Relaxed structures: Fm-3m Rb2Se(110) on F-43m GaAs(110)

1 cell of Rb2Se(110) on 2 of GaAs(110), with [1-10] along [001]; the film is strained by +0.0% and +0.0% in the plane and +0.1% along its normal. The learned potential PET-MAD placed the film on the substrate, for up to three pairs of terminations. DFT then relaxed up to 6 Å on each side of the interface, with the rest of the substrate held and the rest of the film rigid, and the same atoms of each slab alone.

The interface (24 As, 24 Ga, 14 Rb and 7 Se atoms), relaxed in r2SCAN+rVV10:
69
Lattice="0 5.6497 0 -7.9899 0 0 0 0 56" pbc="T T F"
As -4.003 1.229 7.271
As -0.008 1.229 7.271
Ga -6 2.421 7.94
Ga -2.005 2.421 7.94
Ga -3.996 0.015 9.425
Ga -0.001 0.015 9.425
As -5.995 4.246 9.524
As -2 4.246 9.524
As -3.996 1.387 11.49
As -0.001 1.387 11.49
Ga -5.992 2.811 11.522
Ga -1.998 2.811 11.522
Ga -3.995 0 13.504
Ga 0 0 13.504
As -5.992 4.237 13.504
As -1.998 4.237 13.504
As -3.995 1.412 15.501
As 0 1.412 15.501
Ga -5.992 2.825 15.501
Ga -1.998 2.825 15.501
Ga -3.995 0 17.499
Ga 0 0 17.499
As -5.992 4.237 17.499
As -1.998 4.237 17.499
As -3.995 1.412 19.496
As 0 1.412 19.496
Ga -5.992 2.825 19.496
Ga -1.998 2.825 19.496
Ga -3.995 0 21.494
Ga 0 0 21.494
As -5.992 4.237 21.494
As -1.998 4.237 21.494
As -3.995 1.412 23.491
As 0 1.412 23.491
Ga -5.992 2.825 23.491
Ga -1.998 2.825 23.491
Ga -0.004 0.017 25.513
As -6.008 4.231 25.49
As -1.987 4.228 25.497
Ga -3.996 5.625 25.453
As -3.999 1.467 27.418
Ga -6.036 2.849 27.518
Ga -1.954 2.842 27.527
As -0.001 1.388 27.562
Ga -4.035 5.218 28.874
Ga -7.981 5.567 29.55
As -6.01 4.109 29.612
As -2.038 4.137 29.61
Rb -4.31 1.898 31.359
Se -7.677 0.798 31.82
Rb -0.851 3.562 32.587
Rb -5.732 0.306 34.507
Se -3.711 3.2 34.638
Rb -1.846 0.454 34.697
Se -7.72 0.352 37.407
Rb -5.722 3.177 37.407
Rb -1.727 3.177 37.407
Rb -5.722 0.352 40.235
Rb -1.727 0.352 40.235
Se -3.725 3.177 40.235
Se -7.72 0.352 43.062
Rb -5.722 3.177 43.062
Rb -1.727 3.177 43.062
Rb -5.705 0.357 45.841
Rb -1.751 0.355 45.834
Se -3.731 3.182 45.994
Se -7.731 0.362 48.536
Rb -5.847 3.184 48.741
Rb -1.627 3.189 48.755

The strained slab of Fm-3m Rb2Se(110) alone (14 Rb and 7 Se atoms), relaxed in r2SCAN+rVV10:
21
Lattice="0 5.6497 0 -7.9899 0 0 0 0 30.24" pbc="T T F"
Rb -5.871 3.171 6.612
Rb -1.651 3.176 6.6
Se -7.756 0.35 6.818
Se -3.756 3.169 9.362
Rb -5.73 0.344 9.513
Rb -1.777 0.342 9.518
Se -7.745 0.339 12.292
Rb -5.748 3.164 12.292
Rb -1.753 3.164 12.292
Rb -5.748 0.339 15.119
Rb -1.753 0.339 15.119
Se -3.75 3.164 15.119
Se -7.745 0.339 17.946
Rb -5.748 3.164 17.946
Rb -1.753 3.164 17.946
Rb -5.731 0.344 20.725
Rb -1.777 0.342 20.719
Se -3.757 3.169 20.878
Se -7.757 0.349 23.421
Rb -5.873 3.171 23.626
Rb -1.653 3.176 23.64
